Relaxed structures from a DFT study of the C54 TiSi2(001) / fcc Rh(111) junction

They can include metastable forms and reference structures, such as a clean host or a free molecule. Learned potentials proposed many of the starting structures, and made any amorphous part.

The stack (15 Rh, 10 Si and 5 Ti atoms), relaxed in r2SCAN under constraints:
30
Lattice="4.7061 0 0 2.3424 4.0818 0 0 0 33" pbc="T T F"
Si 3.497 0.663 6.5
Ti 1.171 2.041 6.5
Si 3.551 3.419 6.5
Ti 0 0 8.637
Si 2.38 1.378 8.637
Si 4.669 2.704 8.637
Ti 2.352 0 10.793
Si 4.742 1.378 10.79
Si 2.304 2.704 10.789
Si 1.136 0.651 12.928
Ti 3.52 2.038 12.923
Si 5.904 3.426 12.927
Si 3.431 0.704 15.093
Ti 5.869 2.038 15.071
Si 3.596 3.362 15.092
Rh 4.706 0.008 16.91
Rh 2.373 1.354 17.178
Rh 4.684 2.759 17.176
Rh 5.428 1.311 19.348
Rh 3.067 2.683 19.364
Rh 5.445 4.032 19.383
Rh 3.878 1.327 21.546
Rh 6.227 2.68 21.547
Rh 3.868 4.046 21.539
Rh 2.305 1.331 23.694
Rh 4.654 2.691 23.694
Rh 7.004 4.052 23.694
Rh 5.442 1.332 25.874
Rh 3.085 2.693 25.874
Rh 5.434 4.053 25.874

The stack (15 Rh, 10 Si and 5 Ti atoms), relaxed in r2SCAN under constraints:
30
Lattice="4.7061 0 0 2.3424 4.0818 0 0 0 33" pbc="T T F"
Si 3.497 0.663 6.5
Ti 1.171 2.041 6.5
Si 3.551 3.419 6.5
Ti 0 0 8.637
Si 2.38 1.378 8.637
Si 4.669 2.704 8.637
Ti 2.354 0.002 10.794
Si 4.745 1.379 10.789
Si 2.306 2.706 10.789
Si 1.142 0.656 12.928
Ti 3.526 2.044 12.921
Si 5.91 3.431 12.928
Si 3.448 0.714 15.088
Ti 1.175 2.042 15.076
Si 3.611 3.371 15.09
Rh 2.339 4.075 16.901
Rh 2.363 1.323 17.171
Rh 4.673 2.729 17.176
Rh 1.64 2.795 19.345
Rh 1.602 0.061 19.388
Rh 3.997 1.397 19.365
Rh 0.069 0.071 21.542
Rh 2.427 1.431 21.553
Rh 4.773 2.794 21.552
Rh 3.202 0.068 23.695
Rh 0.846 1.429 23.695
Rh 3.195 2.789 23.695
Rh 1.633 0.069 25.875
Rh 3.982 1.43 25.875
Rh 1.626 2.79 25.875

The stack (15 Rh, 10 Si and 5 Ti atoms), relaxed in r2SCAN under constraints:
30
Lattice="4.7061 0 0 2.3424 4.0818 0 0 0 33" pbc="T T F"
Si 3.497 0.663 6.5
Ti 1.171 2.041 6.5
Si 3.551 3.419 6.5
Ti 0 0 8.637
Si 2.38 1.378 8.637
Si 4.669 2.704 8.637
Ti 2.355 0 10.813
Si 4.746 1.358 10.804
Si 2.305 2.724 10.804
Ti 3.525 2.04 12.947
Si 1.162 0.721 12.956
Si 5.888 3.357 12.957
Si 2.419 1.291 15.135
Si 4.628 2.777 15.133
Ti 2.344 4.08 15.133
Rh 1.182 2.056 16.959
Rh 3.514 0.709 17.227
Rh 3.567 3.418 17.225
Rh 1.937 0.634 19.433
Rh 4.309 1.977 19.413
Rh 1.942 3.336 19.399
Rh 0.379 0.632 21.596
Rh 2.738 1.998 21.596
Rh 5.085 3.357 21.588
Rh 3.518 0.642 23.743
Rh 1.162 2.002 23.743
Rh 3.511 3.363 23.743
Rh 1.949 0.643 25.923
Rh 4.298 2.004 25.923
Rh 1.942 3.364 25.923

One of the parted halves (10 Si and 5 Ti atoms), relaxed in r2SCAN with the first 6 atoms held:
15
Lattice="4.7061 0 0 2.3424 4.0818 0 0 0 33" pbc="T T F"
Si 3.497 0.663 6.5
Ti 1.171 2.041 6.5
Si 3.551 3.419 6.5
Ti 0 0 8.637
Si 2.38 1.378 8.637
Si 4.669 2.704 8.637
Ti 2.352 0 10.786
Si 4.74 1.385 10.785
Si 2.305 2.697 10.785
Si 1.134 0.652 12.93
Ti 3.522 2.04 12.935
Si 5.911 3.427 12.93
Si 3.501 0.637 15.076
Ti 5.874 2.04 15.09
Si 3.541 3.443 15.076

One of the parted halves (15 Rh atoms), relaxed in r2SCAN with the first 6 atoms held:
15
Lattice="4.7061 0 0 2.3424 4.0818 0 0 0 33" pbc="T T F"
Rh 2.305 1.331 23.694
Rh 4.654 2.691 23.694
Rh 7.004 4.052 23.694
Rh 5.442 1.332 25.874
Rh 3.085 2.693 25.874
Rh 5.434 4.053 25.874
Rh 2.311 1.328 17.215
Rh 4.659 2.685 17.214
Rh 7.012 4.045 17.214
Rh 5.447 1.327 19.348
Rh 3.091 2.688 19.347
Rh 5.44 4.049 19.348
Rh 3.876 1.329 21.524
Rh 6.226 2.69 21.524
Rh 3.869 4.05 21.524

One of the parted halves (15 Rh atoms, net moment 3.2 μB), relaxed in r2SCAN with the first 6 atoms held:
15
Lattice="4.7061 0 0 2.3424 4.0818 0 0 0 33" pbc="T T F"
Rh 2.305 1.331 23.694
Rh 4.654 2.691 23.694
Rh 7.004 4.052 23.694
Rh 5.442 1.332 25.874
Rh 3.085 2.693 25.874
Rh 5.434 4.053 25.874
Rh 2.309 1.326 17.211
Rh 4.658 2.686 17.211
Rh 7.008 4.047 17.211
Rh 5.446 1.328 19.347
Rh 3.089 2.688 19.347
Rh 5.439 4.049 19.347
Rh 3.875 1.329 21.522
Rh 6.224 2.69 21.522
Rh 3.868 4.05 21.522
